Relaxed structures from a DFT study of these cases:
- the reaction La* + Hacac(g) → La(acac)* + H* (on O) at a top La atom (originally bonded to 6 O) on bare hexagonal La2O3(0001)
- a top La atom (originally bonded to 6 O) carrying 1 acac (the surface has 1 H on its O atoms) on bare hexagonal La2O3(0001)

They can include metastable forms and reference structures, such as a clean host or a free molecule. Learned potentials proposed many of the starting structures, and made any amorphous part.

A slab (C5H8La36O56), relaxed in r2SCAN+rVV10 with the first 45 atoms held:
105
Lattice="11.7859 0 0 -5.893 10.2069 0 0 0 30" pbc="T T F"
O 1.963 1.134 6
O 5.891 1.134 6
O 9.82 1.134 6
O -0.001 4.536 6
O 3.927 4.536 6
O 7.856 4.536 6
O -1.966 7.938 6
O 1.963 7.938 6
O 5.891 7.938 6
La -0.001 2.267 6.603
La 3.928 2.267 6.603
La 7.856 2.267 6.603
La -1.965 5.67 6.603
La 1.963 5.67 6.603
La 5.892 5.67 6.603
La -3.93 9.072 6.603
La -0.001 9.072 6.603
La 3.928 9.072 6.603
O 3.926 0 8.106
O 7.855 0 8.106
O 11.784 0 8.106
O 1.962 3.402 8.106
O 5.891 3.402 8.106
O 9.819 3.402 8.106
O -0.002 6.805 8.106
O 3.926 6.805 8.106
O 7.855 6.805 8.106
La 1.96 1.131 9.585
La 5.888 1.131 9.585
La 9.817 1.131 9.585
La -0.005 4.533 9.585
La 3.924 4.533 9.585
La 7.853 4.533 9.585
La -1.969 7.936 9.585
La 1.96 7.936 9.585
La 5.888 7.936 9.585
O -0.004 2.265 10.241
O 3.924 2.265 10.241
O 7.853 2.265 10.241
O -1.968 5.668 10.241
O 1.96 5.668 10.241
O 5.889 5.668 10.241
O -3.933 9.07 10.241
O -0.004 9.07 10.241
O 3.924 9.07 10.241
O 1.965 1.111 11.991
O 7.861 4.525 12.005
O -2.019 7.948 11.956
O 5.92 7.955 11.974
O 9.809 1.144 12.076
O 5.907 1.161 12.07
O 0.014 4.525 12.095
O 3.89 4.533 12.088
O 1.973 7.894 12.094
La 0.038 2.237 12.693
La 3.9 2.247 12.716
La 7.848 2.301 12.659
La -1.974 5.709 12.672
La 5.892 5.685 12.703
La -0.053 9.042 12.689
La 3.965 9.044 12.668
La -3.927 9.079 12.689
La 1.951 5.655 12.755
O -0.341 6.969 14.105
O -1.911 10.137 14.143
O 1.976 3.106 14.167
O -1.99 3.495 14.224
O 5.954 3.594 14.241
O 4.256 6.934 14.229
O 1.958 10.104 14.242
O 5.874 10.126 14.17
O 7.792 6.75 14.253
O 1.882 5.707 15.322
La 9.79 1.112 15.6
La -0.092 4.487 15.638
La 7.927 4.496 15.649
La 5.938 1.071 15.653
La -1.943 7.938 15.724
La 2.012 8.024 15.665
La 5.896 8.048 15.686
La 1.973 1.226 15.809
La 3.844 4.499 15.753
O -0.116 2.23 16.238
O 4.057 2.223 16.182
O 7.866 2.253 16.267
O -3.916 9.134 16.309
O -1.946 5.642 16.38
O 0.05 9.049 16.389
O 3.939 9.143 16.365
O 5.998 5.646 16.705
O 2.096 3.657 17.482
H 5.686 5.768 17.609
O 3.471 6.189 17.657
H -0.047 2.664 18.532
C 1.476 4.148 18.477
C 2.557 6.409 18.509
H 3.029 8.502 18.529
C 1.569 5.487 18.897
C 0.58 3.211 19.241
C 2.574 7.758 19.189
H 1.58 8.074 19.505
H 1.212 2.472 19.743
H 0.906 5.796 19.695
H -0.026 3.719 19.989
H 3.206 7.693 20.08

A slab (C5H8La36O56), relaxed in r2SCAN+rVV10 with the first 45 atoms held:
105
Lattice="11.7859 0 0 -5.893 10.2069 0 0 0 30" pbc="T T F"
O 1.963 1.134 6
O 5.891 1.134 6
O 9.82 1.134 6
O -0.001 4.536 6
O 3.927 4.536 6
O 7.856 4.536 6
O -1.966 7.938 6
O 1.963 7.938 6
O 5.891 7.938 6
La -0.001 2.267 6.603
La 3.928 2.267 6.603
La 7.856 2.267 6.603
La -1.965 5.67 6.603
La 1.963 5.67 6.603
La 5.892 5.67 6.603
La -3.93 9.072 6.603
La -0.001 9.072 6.603
La 3.928 9.072 6.603
O 3.926 0 8.106
O 7.855 0 8.106
O 11.784 0 8.106
O 1.962 3.402 8.106
O 5.891 3.402 8.106
O 9.819 3.402 8.106
O -0.002 6.805 8.106
O 3.926 6.805 8.106
O 7.855 6.805 8.106
La 1.96 1.131 9.585
La 5.888 1.131 9.585
La 9.817 1.131 9.585
La -0.005 4.533 9.585
La 3.924 4.533 9.585
La 7.853 4.533 9.585
La -1.969 7.936 9.585
La 1.96 7.936 9.585
La 5.888 7.936 9.585
O -0.004 2.265 10.241
O 3.924 2.265 10.241
O 7.853 2.265 10.241
O -1.968 5.668 10.241
O 1.96 5.668 10.241
O 5.889 5.668 10.241
O -3.933 9.07 10.241
O -0.004 9.07 10.241
O 3.924 9.07 10.241
O 5.838 1.145 11.957
O 1.992 1.15 11.974
O 3.929 4.512 11.991
O -1.963 7.926 12.005
O 9.829 1.091 12.095
O -0.011 4.548 12.077
O 7.872 4.562 12.068
O 1.979 7.926 12.099
O 5.855 7.936 12.086
La 0.037 2.239 12.667
La 7.804 2.239 12.689
La 3.929 2.275 12.689
La 2.003 5.639 12.693
La 5.866 5.65 12.715
La -1.974 5.703 12.659
La -3.931 9.087 12.702
La -0.011 9.111 12.673
La 3.918 9.059 12.755
O 7.513 0.164 14.108
O 5.948 3.338 14.148
O 0.324 0.133 14.223
O 1.944 3.319 14.169
O 9.815 3.301 14.242
O 3.952 6.507 14.17
O -0.031 6.901 14.224
O -3.876 6.992 14.243
O -2.03 10.148 14.253
O 3.845 9.109 15.317
La -0.034 4.515 15.598
La -1.897 7.898 15.649
La 1.869 7.893 15.634
La 5.915 1.133 15.727
La 1.967 1.244 15.684
La 9.87 1.219 15.66
La 7.899 4.474 15.657
La 3.938 4.629 15.81
La 5.805 7.895 15.753
O 1.847 5.633 16.23
O 6.019 5.624 16.201
O 3.94 2.327 16.308
O -1.957 5.655 16.267
O 7.908 2.242 16.39
O 0.011 2.338 16.364
O 0.016 9.044 16.384
O -3.828 9.047 16.703
O 4.047 7.067 17.481
H -4.139 9.171 17.607
O 5.43 9.595 17.654
H -0.903 1.705 18.519
H 1.897 6.085 18.524
C 3.426 7.561 18.474
C 4.516 9.819 18.505
C 3.524 8.901 18.893
C 10.427 0.963 19.181
C 2.523 6.63 19.236
H 9.433 1.28 19.496
H 3.15 5.889 19.741
H 2.862 9.213 19.69
H 1.916 7.142 19.98
H 11.061 0.9 20.071

A slab (C5H8La36O56), relaxed in r2SCAN+rVV10 with the first 45 atoms held:
105
Lattice="11.7859 0 0 -5.893 10.2069 0 0 0 30" pbc="T T F"
O 1.963 1.134 6
O 5.891 1.134 6
O 9.82 1.134 6
O -0.001 4.536 6
O 3.927 4.536 6
O 7.856 4.536 6
O -1.966 7.938 6
O 1.963 7.938 6
O 5.891 7.938 6
La -0.001 2.267 6.603
La 3.928 2.267 6.603
La 7.856 2.267 6.603
La -1.965 5.67 6.603
La 1.963 5.67 6.603
La 5.892 5.67 6.603
La -3.93 9.072 6.603
La -0.001 9.072 6.603
La 3.928 9.072 6.603
O 3.926 0 8.106
O 7.855 0 8.106
O 11.784 0 8.106
O 1.962 3.402 8.106
O 5.891 3.402 8.106
O 9.819 3.402 8.106
O -0.002 6.805 8.106
O 3.926 6.805 8.106
O 7.855 6.805 8.106
La 1.96 1.131 9.585
La 5.888 1.131 9.585
La 9.817 1.131 9.585
La -0.005 4.533 9.585
La 3.924 4.533 9.585
La 7.853 4.533 9.585
La -1.969 7.936 9.585
La 1.96 7.936 9.585
La 5.888 7.936 9.585
O -0.004 2.265 10.241
O 3.924 2.265 10.241
O 7.853 2.265 10.241
O -1.968 5.668 10.241
O 1.96 5.668 10.241
O 5.889 5.668 10.241
O -3.933 9.07 10.241
O -0.004 9.07 10.241
O 3.924 9.07 10.241
O 1.908 1.143 11.954
O 9.848 1.153 11.977
O 0.004 4.512 11.99
O 5.896 7.928 12.003
O 5.904 1.09 12.095
O 7.844 4.547 12.077
O 3.944 4.565 12.075
O -1.954 7.925 12.093
O 1.924 7.933 12.092
La 3.876 2.235 12.689
La 7.894 2.242 12.668
La 0.004 2.276 12.688
La -1.925 5.638 12.694
La 1.936 5.648 12.72
La 5.885 5.707 12.66
La -3.939 9.111 12.674
La 3.926 9.087 12.703
La -0.018 9.057 12.753
O 3.577 0.168 14.101
O 2.028 3.322 14.144
O 8.181 0.129 14.237
O 5.891 3.298 14.247
O 9.809 3.329 14.17
O 0.006 6.499 14.167
O -3.957 6.899 14.23
O 3.997 7.014 14.242
O 5.822 10.149 14.26
O -0.095 9.101 15.297
La 7.826 4.516 15.606
La -2.062 7.883 15.646
La 1.995 1.135 15.727
La 5.966 1.212 15.667
La 9.836 1.25 15.682
La 3.982 4.462 15.652
La 1.874 7.905 15.746
La 5.956 7.901 15.655
La 0.009 4.634 15.813
O 2.104 5.626 16.157
O 0.02 2.333 16.313
O -2.085 5.632 16.251
O 5.899 5.657 16.27
O 3.993 2.234 16.405
O 7.884 2.34 16.362
O -3.914 9.046 16.386
O 4.003 9.054 16.722
O 0.144 7.015 17.457
H 3.741 9.162 17.643
O 1.372 9.621 17.621
C -0.427 7.432 18.515
C 0.484 9.769 18.513
H 5.346 1.441 18.647
H -1.908 5.913 18.601
H 7.099 1.547 18.893
C -0.373 8.756 18.981
C 6.216 0.945 19.101
C -1.224 6.419 19.288
H -0.533 5.661 19.669
H -1 9.002 19.828
H -1.767 6.853 20.125
H 6.018 0.905 20.172

A slab (C5H8La36O56), relaxed in r2SCAN+rVV10 with the first 45 atoms held:
105
Lattice="11.7859 0 0 -5.893 10.2069 0 0 0 30" pbc="T T F"
O 1.963 1.134 6
O 5.891 1.134 6
O 9.82 1.134 6
O -0.001 4.536 6
O 3.927 4.536 6
O 7.856 4.536 6
O -1.966 7.938 6
O 1.963 7.938 6
O 5.891 7.938 6
La -0.001 2.267 6.603
La 3.928 2.267 6.603
La 7.856 2.267 6.603
La -1.965 5.67 6.603
La 1.963 5.67 6.603
La 5.892 5.67 6.603
La -3.93 9.072 6.603
La -0.001 9.072 6.603
La 3.928 9.072 6.603
O 3.926 0 8.106
O 7.855 0 8.106
O 11.784 0 8.106
O 1.962 3.402 8.106
O 5.891 3.402 8.106
O 9.819 3.402 8.106
O -0.002 6.805 8.106
O 3.926 6.805 8.106
O 7.855 6.805 8.106
La 1.96 1.131 9.585
La 5.888 1.131 9.585
La 9.817 1.131 9.585
La -0.005 4.533 9.585
La 3.924 4.533 9.585
La 7.853 4.533 9.585
La -1.969 7.936 9.585
La 1.96 7.936 9.585
La 5.888 7.936 9.585
O -0.004 2.265 10.241
O 3.924 2.265 10.241
O 7.853 2.265 10.241
O -1.968 5.668 10.241
O 1.96 5.668 10.241
O 5.889 5.668 10.241
O -3.933 9.07 10.241
O -0.004 9.07 10.241
O 3.924 9.07 10.241
O 1.918 1.155 11.949
O 9.852 1.107 11.996
O 0.01 4.494 11.986
O 3.927 4.536 11.999
O 5.895 1.107 12.074
O 7.826 4.551 12.065
O 5.869 7.936 12.075
O -1.937 7.951 12.107
O 1.967 7.962 12.123
La -0.014 2.259 12.691
La 3.885 2.254 12.678
La 7.904 2.258 12.669
La -1.927 5.632 12.692
La 1.947 5.653 12.705
La 5.849 5.671 12.656
La -3.928 9.126 12.676
La 0.006 9.08 12.749
La 3.93 9.099 12.75
O 9.804 3.4 14.142
O 0.143 0.019 14.172
O 3.595 0.288 14.175
O 8.031 0.292 14.187
O -0.009 6.451 14.198
O 3.926 6.592 14.179
O 5.769 3.273 14.289
O 2.043 3.372 14.268
O -3.88 6.841 14.251
O -0.078 9.108 15.25
La 6.011 1.181 15.594
La 7.854 4.547 15.636
La 5.967 7.888 15.646
La 1.868 1.056 15.677
La 3.911 4.625 15.653
La -2.014 7.826 15.672
La 9.725 1.095 15.809
La -0.008 4.531 15.767
La 1.892 7.91 15.844
O 3.997 8.96 16.018
O -0.065 2.229 16.326
O 5.894 5.66 16.311
O 7.825 2.379 16.362
O -2.025 5.609 16.352
O 1.998 5.646 16.401
O -3.905 9.021 16.413
O 3.958 2.222 16.76
O 1.836 9.925 17.478
O -0.011 7.729 17.614
H 3.984 2.223 17.723
C 7.161 0.014 18.581
H -2.615 8.392 18.597
C -0.473 8.415 18.571
H 7.845 2.016 18.695
H -1.861 6.872 19.093
C 0.125 9.584 19.088
C -1.781 7.956 19.168
C 7.771 1.148 19.356
H 8.791 0.866 19.632
H -0.305 9.994 19.992
H -1.901 8.281 20.201
H 7.218 1.395 20.26
